Relaxed structures from a DFT study of an ordered monolayer of the phosphonic acid C11H25O3P (R-PO(OH)2 → RPO3H* + H*, R = undecyl, H* on a surface anion) on bare monoclinic HfO2(001)

They can include metastable forms, forms that only their symmetry keeps from distorting, and reference structures, such as a clean host or a free molecule. Many lattices were held, and may come from another functional. Learned potentials proposed many of the starting structures, and made any amorphous part.

A slab (11 C, 25 H, 8 Hf, 19 O and 1 P atoms), relaxed in rev-vdW-DF2 with the first 6 atoms held:
64
Lattice="5.0895 0 0 0 5.1842 0 0 0 48" pbc="T T F"
O 4.043 3.686 1
O 1.29 1.035 1.263
Hf 2.806 4.949 1.895
Hf 0.106 2.399 2.099
O 1.55 3.67 2.667
O 3.633 1.3 2.998
O 3.936 3.966 3.573
O 0.867 1.606 4.003
Hf 2.477 2.811 4.464
Hf 4.748 0.221 4.829
O 1.248 4.185 5.283
O 3.178 1.303 5.748
O 3.605 3.846 6.154
O 0.43 0.962 6.688
Hf 2.076 4.958 7.101
Hf 4.307 2.375 7.474
O 0.854 3.549 7.917
O 2.754 1.312 8.384
O 3.191 3.956 8.785
O 5.074 1.602 9.327
Hf 1.656 2.745 9.725
Hf 3.941 0.175 10.155
O 0.504 4.21 10.583
H 1.43 0.265 10.858
O 2.127 1.002 10.87
O 3.056 3.418 11.342
O 4.416 1.276 11.964
H 0.335 3.925 12.145
P 3.814 2.598 12.459
O 4.969 3.54 12.98
H 1.852 1.857 13.549
H 2.014 4.402 13.847
C 2.766 2.371 13.896
H 3.298 1.677 14.573
C 2.433 3.701 14.589
H 3.364 4.164 14.96
H 0.411 0.217 15.407
H 0.587 2.917 15.399
C 1.438 3.535 15.738
C 0.911 4.877 16.247
H 1.761 0.339 16.545
H 1.915 2.979 16.568
H 3.962 1.411 17.073
H 4.189 4.083 17.131
C 5.029 4.744 17.42
C 4.476 0.897 17.911
H 0.227 1.561 18.195
H 0.448 4.229 18.258
H 2.447 2.611 18.748
H 2.673 0.098 18.805
C 3.513 0.76 19.091
C 2.963 2.098 19.584
H 4.029 0.247 19.927
H 3.805 2.76 19.863
H 0.977 3.844 20.411
H 1.147 1.328 20.482
C 2 1.975 20.766
C 1.474 3.325 21.253
H 2.328 3.967 21.538
H 2.508 1.455 21.603
H 4.719 2.589 22.161
C 0.503 3.209 22.427
H 0.13 4.196 22.744
H 0.988 2.739 23.298

A slab (11 C, 25 H, 8 Hf, 19 O and 1 P atoms), relaxed in rev-vdW-DF2 with the first 6 atoms held:
64
Lattice="5.0895 0 0 0 5.1842 0 0 0 48" pbc="T T F"
O 4.043 3.686 1
O 1.29 1.035 1.263
Hf 2.806 4.949 1.895
Hf 0.106 2.399 2.099
O 1.55 3.67 2.667
O 3.633 1.3 2.998
O 3.937 3.967 3.573
O 0.866 1.605 4.006
Hf 2.48 2.806 4.461
Hf 4.747 0.219 4.832
O 1.249 4.181 5.284
O 3.178 1.3 5.743
O 3.608 3.843 6.151
O 0.424 0.95 6.705
Hf 2.075 4.944 7.1
Hf 4.316 2.384 7.475
O 0.861 3.539 7.922
O 2.744 1.317 8.366
O 3.192 3.958 8.788
O 5.025 1.655 9.365
Hf 1.683 2.679 9.728
Hf 3.85 0.219 10.162
O 0.562 4.286 10.63
O 2.127 1.006 10.813
H 1.238 5.114 10.78
O 3.081 3.442 11.342
O 4.411 1.279 11.991
H 0.32 3.955 12.228
P 3.799 2.6 12.47
O 4.942 3.542 13.028
H 1.816 1.86 13.523
C 2.729 2.362 13.889
H 1.98 4.396 13.891
H 3.252 1.649 14.554
C 2.4 3.675 14.613
H 3.333 4.127 14.993
H 0.564 2.859 15.415
H 0.368 0.158 15.462
C 1.409 3.48 15.762
C 0.871 4.808 16.294
H 1.715 0.271 16.605
H 1.895 2.914 16.581
H 3.9 1.305 17.129
H 4.156 3.98 17.162
C 4.988 4.647 17.462
C 4.417 0.789 17.964
H 0.159 1.46 18.258
H 0.41 4.129 18.297
H 2.365 2.473 18.803
H 2.619 5.146 18.845
C 3.451 0.632 19.139
C 2.885 1.961 19.638
H 3.719 2.63 19.924
H 3.968 0.118 19.974
H 1.077 1.161 20.527
H 0.87 3.674 20.477
C 1.921 1.818 20.816
C 1.375 3.156 21.314
H 2.22 3.808 21.604
H 2.434 1.298 21.651
H 4.634 2.38 22.215
C 0.407 3.013 22.487
H 0.016 3.99 22.813
H 0.901 2.544 23.354

A slab (11 C, 25 H, 8 Hf, 19 O and 1 P atoms), relaxed in rev-vdW-DF2 with the first 6 atoms held:
64
Lattice="5.0895 0 0 0 5.1842 0 0 0 48" pbc="T T F"
O 4.043 3.686 1
O 1.29 1.035 1.263
Hf 2.806 4.949 1.895
Hf 0.106 2.399 2.099
O 1.55 3.67 2.667
O 3.633 1.3 2.998
O 3.935 3.965 3.575
O 0.871 1.602 3.997
Hf 2.474 2.812 4.465
Hf 4.747 0.224 4.827
O 1.241 4.178 5.293
O 3.182 1.305 5.744
O 3.602 3.851 6.16
O 0.44 0.978 6.676
Hf 2.072 4.963 7.107
Hf 4.308 2.376 7.472
O 0.841 3.571 7.943
O 2.756 1.321 8.373
O 3.189 3.952 8.795
O 0.006 1.572 9.307
Hf 1.653 2.737 9.733
Hf 3.972 0.153 10.155
O 0.499 4.177 10.632
H 1.459 0.239 10.882
O 2.157 0.974 10.863
O 3.043 3.412 11.352
O 4.48 1.314 11.932
H 0.29 3.931 12.312
P 3.778 2.573 12.461
O 4.863 3.545 13.096
H 1.751 1.764 13.266
C 2.638 2.166 13.781
H 2.322 3.114 14.249
H 4.156 0.754 14.526
H 2.491 0.289 14.849
C 3.173 1.158 14.829
H 4.311 3.561 15.614
C 3.263 1.755 16.236
H 0.258 2.306 16.29
C 4.365 2.799 16.413
H 2.288 2.21 16.494
H 3.419 0.94 16.965
H 0.539 5.107 17.228
C 4.29 3.489 17.776
H 3.347 4.065 17.829
C 0.374 4.417 18.08
H 1.297 3.816 18.169
H 4.221 2.727 18.575
H 1.687 1.516 18.889
H 4.384 0.706 19.236
C 0.173 0.047 19.361
C 1.391 0.881 19.747
H 2.247 0.205 19.934
H 5.008 4.549 20.195
H 2.767 3.149 20.524
H 0.354 2.478 20.774
C 1.175 1.765 20.975
C 2.43 2.536 21.382
H 3.245 1.816 21.581
H 0.835 1.144 21.826
H 1.417 4.16 22.428
C 2.223 3.43 22.603
H 3.137 3.993 22.853
H 1.944 2.833 23.487

A slab (11 C, 25 H, 8 Hf, 19 O and 1 P atoms), relaxed in rev-vdW-DF2 with the first 6 atoms held:
64
Lattice="5.0895 0 0 0 5.1842 0 0 0 48" pbc="T T F"
O 4.043 3.686 1
O 1.29 1.035 1.263
Hf 2.806 4.949 1.895
Hf 0.106 2.399 2.099
O 1.55 3.67 2.667
O 3.633 1.3 2.998
O 3.93 3.966 3.581
O 0.88 1.587 3.986
Hf 2.471 2.806 4.466
Hf 4.742 0.229 4.829
O 1.217 4.148 5.313
O 3.196 1.318 5.737
O 3.598 3.866 6.173
O 0.472 1.008 6.661
Hf 2.045 4.935 7.113
Hf 4.335 2.396 7.477
O 0.798 3.64 8.026
O 2.838 1.227 8.378
O 3.175 3.846 8.809
O 0.098 1.63 9.291
Hf 3.986 0.145 9.949
Hf 1.643 2.738 9.938
O 0.795 4.583 10.569
H 1.447 0.107 10.877
O 2.648 1.224 10.936
O 3.427 3.825 11.424
O 0.436 2.34 11.808
H 2.932 1.544 12.478
P 4.354 3.087 12.459
H 0.099 5.182 13.126
O 3.433 2.046 13.222
C 4.882 4.286 13.694
H 1.753 3.429 13.961
H 3.985 4.571 14.273
C 0.944 3.822 14.596
H 1.352 4.713 15.11
H 0.046 1.924 15.163
H 2.48 1.762 15.614
C 0.576 2.767 15.643
C 1.819 2.239 16.362
H 4.952 3.198 16.374
H 2.398 3.092 16.769
H 0.859 0.447 17.123
H 3.343 0.106 17.232
C 1.529 1.249 17.489
C 2.808 0.628 18.052
H 0.972 1.758 18.3
H 3.491 1.434 18.383
H 4.373 3.674 18.863
H 1.879 4.041 18.888
C 2.582 4.836 19.206
C 3.881 4.203 19.705
H 2.083 0.177 20.044
H 4.584 5.003 20.005
H 0.426 2.122 20.527
H 3.01 2.414 20.564
C 3.693 3.23 20.869
C 5.008 2.632 21.369
H 0.596 3.45 21.677
H 3.187 3.75 21.707
H 4.169 0.812 22.234
C 4.824 1.651 22.526
H 0.696 1.226 22.856
H 4.36 2.147 23.394

A slab (22 C, 50 H, 24 Hf, 54 O and 2 P atoms), relaxed in rev-vdW-DF2 with the first 18 atoms held:
152
Lattice="-10.179 5.1842 0 -5.0895 -5.1842 0 0 0 48" pbc="T T F"
O -11.226 -1.498 1
O -6.136 -1.498 1
O -11.226 3.686 1
O -13.978 1.035 1.263
O -8.889 1.035 1.263
O -3.799 1.035 1.263
Hf -12.462 -0.235 1.895
Hf -7.373 -0.235 1.895
Hf -2.283 -0.235 1.895
Hf -4.983 -2.785 2.099
Hf -10.072 2.399 2.099
Hf -4.983 2.399 2.099
O -8.629 -1.515 2.667
O -3.539 -1.515 2.667
O -8.629 3.67 2.667
O -6.546 -3.885 2.998
O -11.635 1.299 2.998
O -6.546 1.299 2.998
O -11.339 -1.215 3.572
O -6.236 -1.221 3.556
O -11.331 3.967 3.58
O -4.217 -3.586 4.003
O -9.321 1.613 4.009
O -4.215 1.595 3.994
Hf -7.693 -2.382 4.442
Hf -2.603 -2.383 4.474
Hf -7.705 2.811 4.467
Hf -5.411 -4.976 4.839
Hf -10.541 0.229 4.827
Hf -5.426 0.214 4.821
O -8.938 -0.996 5.243
O -3.835 -1.011 5.286
O -8.924 4.18 5.306
O -6.995 -3.894 5.75
O -7.005 1.289 5.744
O -12.104 1.291 5.769
O -11.666 -1.352 6.149
O -6.572 -1.356 6.107
O -1.467 -1.357 6.17
O -4.635 -4.202 6.696
O -9.762 0.961 6.693
O -4.652 0.964 6.669
Hf -8.132 -0.255 7.045
Hf -13.168 -0.217 7.13
Hf -2.987 -0.206 7.077
Hf -5.875 -2.806 7.456
Hf -5.892 2.353 7.467
Hf -10.903 2.39 7.551
O -9.349 -1.671 7.855
O -4.281 -1.548 7.939
O -9.299 3.583 7.957
O -7.391 -3.884 8.388
O -7.463 1.264 8.381
O -12.519 1.335 8.469
O -7.041 -1.266 8.664
O -12.019 -1.242 8.775
O -1.887 -1.191 8.774
O -5.076 -3.541 9.329
O -5.128 1.553 9.333
O -10.113 1.634 9.38
Hf -3.418 -2.378 9.634
Hf -8.577 -2.439 9.693
Hf -8.407 2.742 9.814
Hf -6.409 0.138 10.008
Hf -11.182 0.095 10.23
Hf -1.186 0.272 10.189
O -9.662 -1.025 10.543
O -9.672 4.275 10.619
O -4.622 -0.903 10.655
H -3.709 0.291 10.821
O -3.02 1.035 10.854
O -7.573 1.314 10.989
O -7.105 -1.748 11.187
O -13.088 1.359 11.15
O -2.047 -1.592 11.32
H -14.22 -0.474 11.318
O -12.361 -1.287 11.371
H -4.771 -1.154 11.687
H -6.837 3.208 11.909
O -5.825 -3.855 11.954
O -10.801 1.426 11.975
P -12.107 2.215 12.067
P -6.421 -2.493 12.429
O -5.329 -1.567 12.959
H -8.551 -3.241 13.095
H -13.313 -0.215 13.351
C -7.704 -2.812 13.658
H -3.495 -2.43 13.749
C -12.614 2.445 13.762
H -1.847 -1.863 14.095
H -8.03 -1.837 14.059
H -8.754 2.448 14.109
C -13.272 0.039 14.424
H -1.46 0.669 14.353
H -3.869 0.076 14.537
H -11.295 0.905 14.492
H -14.303 0.308 14.725
C -12.337 1.229 14.651
C -7.269 -3.785 14.769
H -11.779 -1.459 14.841
C -12.787 -1.178 15.209
C -8.611 2.782 15.155
H -9.254 -0.014 15.263
C -3.364 0.623 15.357
H -9.615 3.063 15.533
H -6.731 -3.236 15.562
H -7.117 1.261 15.558
H -12.405 1.547 15.706
H -4.115 1.327 15.761
H -4.322 -1.926 15.858
C -8.056 1.638 16.009
H -2.047 -0.922 16.107
C -9.028 0.481 16.228
H -12.645 -0.89 16.27
C -2.949 -0.372 16.444
H -9.99 0.89 16.589
H -9.999 -2.071 16.794
C -4.036 -1.393 16.785
H -7.655 -1.096 16.813
H -4.624 -4.056 16.889
H -7.775 2.048 17
H -4.953 -0.873 17.123
C -8.521 -0.549 17.238
H -2.636 0.168 17.357
H -12.742 2.442 17.61
C -9.593 -1.544 17.679
C -3.595 -2.413 17.839
H -10.033 3.997 17.777
C -4.497 -3.646 17.911
H -10.447 -0.988 18.115
H -8.136 -0.019 18.131
H -5.511 -3.351 18.246
H -8.226 -3.108 18.26
H -5.487 1.084 18.254
H -13.106 0.172 18.489
C -9.087 -2.568 18.695
H -10.387 1.593 18.677
H -3.536 -1.928 18.832
C -14.133 0.432 18.817
C -9.904 4.353 18.819
C -5.072 1.618 19.125
H -0.742 -0.585 19.183
H -8.324 2.952 19.27
H -8.696 -2.035 19.581
H -5.91 2.132 19.626
C -10.212 1.978 19.696
C -9.322 3.219 19.665
H -4.675 0.865 19.823
H -14.032 0.813 19.852
H -11.198 2.206 20.134
H -9.761 1.165 20.287
H -9.154 3.582 20.696

A slab (22 C, 50 H, 24 Hf, 54 O and 2 P atoms), relaxed in rev-vdW-DF2 with the first 18 atoms held:
152
Lattice="-10.179 5.1842 0 -5.0895 -5.1842 0 0 0 48" pbc="T T F"
O -11.226 -1.498 1
O -6.136 -1.498 1
O -11.226 3.686 1
O -13.978 1.035 1.263
O -8.889 1.035 1.263
O -3.799 1.035 1.263
Hf -12.462 -0.235 1.895
Hf -7.373 -0.235 1.895
Hf -2.283 -0.235 1.895
Hf -4.983 -2.785 2.099
Hf -10.072 2.399 2.099
Hf -4.983 2.399 2.099
O -8.629 -1.515 2.667
O -3.539 -1.515 2.667
O -8.629 3.67 2.667
O -6.546 -3.885 2.998
O -11.635 1.299 2.998
O -6.546 1.299 2.998
O -11.318 -1.203 3.543
O -6.244 -1.233 3.578
O -11.325 3.968 3.562
O -4.209 -3.588 3.983
O -9.326 1.641 4.026
O -4.258 1.631 4.072
Hf -2.601 -2.38 4.443
Hf -7.681 2.809 4.443
Hf -7.71 -2.367 4.495
Hf -5.424 -4.96 4.822
Hf -10.513 0.22 4.81
Hf -5.45 0.18 4.86
O -8.875 -0.899 5.241
O -3.82 -1.011 5.273
O -8.913 4.182 5.277
O -12.066 1.315 5.719
O -7.007 -3.899 5.781
O -7.013 1.313 5.763
O -11.617 -1.34 6.074
O -1.451 -1.33 6.138
O -6.575 -1.363 6.168
O -4.61 -4.189 6.635
O -4.766 0.76 6.778
O -9.799 0.895 6.807
Hf -13.105 -0.144 7.025
Hf -3.022 -0.257 7.103
Hf -8.185 -0.318 7.179
Hf -5.895 2.337 7.393
Hf -5.848 -2.838 7.487
Hf -10.861 2.488 7.489
O -9.111 -2.064 7.572
O -4.172 -1.708 7.929
O -9.263 3.703 7.949
O -12.363 1.332 8.38
O -7.442 1.27 8.408
O -7.396 -3.966 8.485
O -11.958 -1.192 8.606
O -1.836 -1.272 8.73
O -6.848 -1.347 8.785
O -4.931 -3.669 9.269
O -5.228 1.763 9.368
O -9.21 -0.573 9.51
O -10.12 1.968 9.481
Hf -8.578 -2.467 9.645
Hf -3.43 -2.403 9.809
Hf -8.394 3.003 9.784
Hf -11.061 0.262 9.852
Hf -0.996 0.031 10.034
Hf -6.422 0.236 9.972
O -4.407 -0.517 10.286
O -9.493 4.382 10.7
O -12.626 1.247 10.944
O -7.059 -3.513 11.05
O -11.779 -1.43 11.096
O -7.782 1.377 11.086
H -4.084 -0.383 11.205
O -2.158 -1.232 11.313
H -13.305 0.614 11.285
H -8.526 0.829 11.469
O -6.76 -1.094 11.591
O -4.728 -2.711 11.749
O -9.461 -2.384 11.688
O -10.115 0.11 11.908
P -6.223 -2.502 11.961
H -11.939 3.33 11.95
P -10.547 -1.37 12.085
H -12.875 -0.402 13.291
H -7.752 -3.049 13.683
C -6.663 -2.871 13.665
C -11.188 -1.7 13.731
H -6.554 2.479 13.667
H -6.166 -3.83 13.896
H -7.646 -0.261 13.943
H -10.808 0.996 13.97
H -13.068 2.045 13.958
C -12.219 -0.634 14.15
H -5.331 -1.268 14.312
H -10.349 -1.758 14.447
C -6.254 -1.768 14.659
C -11.578 0.65 14.681
H -12.879 -1.062 14.923
C -7.345 -0.722 14.903
H -3.109 -0.613 14.881
C -12.585 1.775 14.917
H -11.127 3.383 14.898
H -8.245 -1.231 15.301
H -8.399 1.821 15.33
H -6.027 0.895 15.46
H -5.989 -2.239 15.623
H -11.051 0.422 15.629
H -13.399 1.415 15.579
C -11.942 3.011 15.552
C -2.755 -1.046 15.838
C -6.897 0.359 15.887
H -3.563 1.63 16.12
H -3.652 -1.476 16.325
H -1.314 0.524 16.259
C -7.983 1.373 16.254
H -11.452 2.71 16.499
C -2.202 0.062 16.734
H -8.829 0.851 16.742
H -6.612 2.987 16.672
H -9.032 3.881 16.652
H -6.524 -0.122 16.812
C -3.238 1.138 17.059
C -7.461 2.481 17.172
H -9.247 -1.457 17.441
H -4.144 0.651 17.47
H -4.301 -4.214 17.613
H -6.944 -2.482 17.645
H -12.162 -0.04 17.65
C -8.504 3.532 17.561
H -1.837 -0.387 17.679
C -7.843 -2.986 18.048
H -7.038 2.028 18.089
H -9.282 3.069 18.2
C -12.983 -0.443 18.274
C -8.907 -1.939 18.378
H -4.622 -1.812 18.465
H -12.52 2.269 18.526
C -13.982 0.68 18.559
H -9.797 -2.446 18.794
H -7.516 -3.483 18.982
H -7.541 -0.338 18.962
H -12.511 -0.769 19.221
H -14.787 0.307 19.221
C -13.339 1.92 19.184
C -4.152 -2.124 19.414
C -8.422 -0.871 19.358
H -9.204 -0.121 19.56
H -3.662 -1.239 19.851
H -4.962 -2.431 20.095
H -12.863 1.641 20.141
H -8.131 -1.32 20.321

A slab (24 Hf and 48 O atoms), relaxed in rev-vdW-DF2 with the first 18 atoms held:
72
Lattice="-10.179 5.1842 0 -5.0895 -5.1842 0 0 0 48" pbc="T T F"
O -11.226 -1.498 1
O -6.136 -1.498 1
O -11.226 3.686 1
O -13.978 1.035 1.263
O -8.889 1.035 1.263
O -3.799 1.035 1.263
Hf -12.462 -0.235 1.895
Hf -7.373 -0.235 1.895
Hf -2.283 -0.235 1.895
Hf -4.983 -2.785 2.099
Hf -10.072 2.399 2.099
Hf -4.983 2.399 2.099
O -8.629 -1.515 2.667
O -3.539 -1.515 2.667
O -8.629 3.67 2.667
O -6.546 -3.885 2.998
O -11.635 1.299 2.998
O -6.546 1.299 2.998
O -11.338 -1.225 3.574
O -6.249 -1.23 3.625
O -11.348 3.973 3.573
O -9.279 1.565 3.947
O -4.215 -3.599 3.99
O -4.203 1.553 3.968
Hf -7.705 2.791 4.441
Hf -7.693 -2.428 4.492
Hf -2.629 -2.374 4.476
Hf -5.462 -4.949 4.835
Hf -10.512 0.233 4.792
Hf -5.372 0.19 4.85
O -8.963 -1.063 5.306
O -8.98 4.131 5.308
O -3.903 -1.115 5.438
O -7.071 -3.992 5.666
O -12.06 1.292 5.697
O -6.955 1.265 5.707
O -11.696 -1.363 6.148
O -1.478 -1.343 6.129
O -6.582 -1.412 6.302
O -9.628 1.079 6.566
O -4.611 -4.091 6.703
O -4.565 1.072 6.657
Hf -8.089 -0.208 7.019
Hf -13.26 -0.278 7.087
Hf -2.955 -0.19 7.171
Hf -10.971 2.355 7.424
Hf -5.866 2.386 7.423
Hf -5.67 -2.731 7.793
O -9.477 -1.385 7.993
O -9.537 3.783 8.089
O -12.342 1.084 8.254
O -7.294 1.208 8.289
O -7.115 -4.038 8.398
O -4.427 -1.136 8.389
O -1.917 -1.49 8.649
O -12.103 -1.412 8.829
O -7.097 -1.343 9.053
O -10.07 1.523 9.276
O -4.88 1.626 9.306
O -4.831 -3.51 9.523
Hf -8.878 -2.015 9.763
Hf -0.567 -0.212 9.764
Hf -8.397 2.531 9.794
Hf -6.017 0.13 10.002
Hf -11.509 0.334 9.999
Hf -3.325 -1.92 10.237
O -9.207 4.068 10.706
O -10.027 -0.876 10.773
O -7.349 1.257 10.925
O -2.052 -0.495 10.963
O -12.521 1.66 10.976
O -4.881 -0.968 11.107
